Relaxed structures: InAs0.75P0.25/In0.375Al0.625As on InAs0.25P0.75(001)

Each layer is strained to the substrate's lattice, and an alloy is one quasirandom cell.

A superlattice of the two layers (Al15As42In33P6), relaxed in r2SCAN:
96
Lattice="8.3934 0 0 0 8.3934 0 0 0 35.5232" pbc="T T T"
In 0.006 8.325 0.731
In 4.192 8.335 0.717
In 4.234 4.253 0.804
In 8.356 4.264 0.776
As 2.095 4.238 2.313
P 6.298 4.24 2.293
As 2.106 8.35 2.299
As 6.289 8.356 2.276
In 6.296 2.138 3.745
In 2.097 2.095 3.817
In 6.259 6.262 3.847
In 2.143 6.297 3.921
As 4.223 2.103 5.348
As 8.367 2.103 5.35
P 4.227 6.289 5.392
As 8.372 6.292 5.39
In 8.344 0.009 6.924
In 4.242 4.226 6.893
In 8.349 4.188 6.932
In 4.247 8.362 6.885
As 2.107 4.199 8.422
P 6.286 4.199 8.426
As 2.107 8.39 8.419
P 6.287 8.39 8.422
In 6.291 2.095 9.885
In 6.297 6.298 9.895
In 2.1 2.102 9.978
In 2.095 6.291 9.988
As 4.226 2.097 11.487
As 8.363 2.106 11.502
As 4.226 6.296 11.499
As 8.363 6.287 11.512
In 4.211 0.008 13.05
In 4.25 4.188 13.047
In 8.379 0.002 13.061
In 8.336 4.195 13.093
As 2.106 0.009 14.608
As 6.288 0.009 14.635
As 2.121 4.187 14.566
P 6.268 4.189 14.597
In 6.269 2.156 16.142
In 6.235 6.24 16.112
In 2.16 6.277 16.134
In 2.123 2.116 16.166
As 8.388 6.194 17.597
As 8.387 2.198 17.695
P 4.203 6.287 17.68
As 4.204 2.099 17.779
Al 4.196 4.282 19.014
Al 4.204 8.3 19.014
Al 0.001 4.241 19.056
In 8.384 8.352 19.086
As 2.111 4.313 20.374
As 6.282 4.313 20.374
As 2.227 8.278 20.481
As 6.163 8.279 20.498
In 2.151 2.13 21.86
In 6.242 2.136 21.865
Al 2.134 6.261 21.894
Al 6.259 6.257 21.899
As 0.001 6.289 23.189
As 0.001 2.091 23.333
As 4.195 6.176 23.312
As 4.195 2.198 23.479
In 0.001 4.226 24.831
Al 4.195 4.224 24.841
In 4.196 8.348 24.842
In 0 8.352 24.831
As 2.206 4.208 26.298
As 6.187 4.208 26.298
As 2.096 8.388 26.414
As 6.297 8.388 26.413
Al 2.131 2.134 27.687
Al 6.262 2.134 27.688
Al 2.131 6.266 27.676
Al 6.262 6.266 27.677
As 0.001 6.178 28.932
As 0 2.215 28.983
As 4.196 2.102 29.106
As 4.196 6.296 29.058
Al -0.001 4.228 30.418
Al 4.197 4.227 30.435
In 0.005 8.367 30.395
Al 4.193 8.366 30.442
As 2.094 4.295 31.768
As 6.3 4.293 31.77
As 2.188 8.305 31.868
As 6.206 8.303 31.852
In 2.107 2.135 33.284
In 6.287 2.122 33.274
Al 2.112 6.269 33.259
Al 6.282 6.278 33.251
As 4.201 6.258 34.618
As 8.389 6.281 34.589
As 4.201 2.128 34.828
As 8.39 2.111 34.816
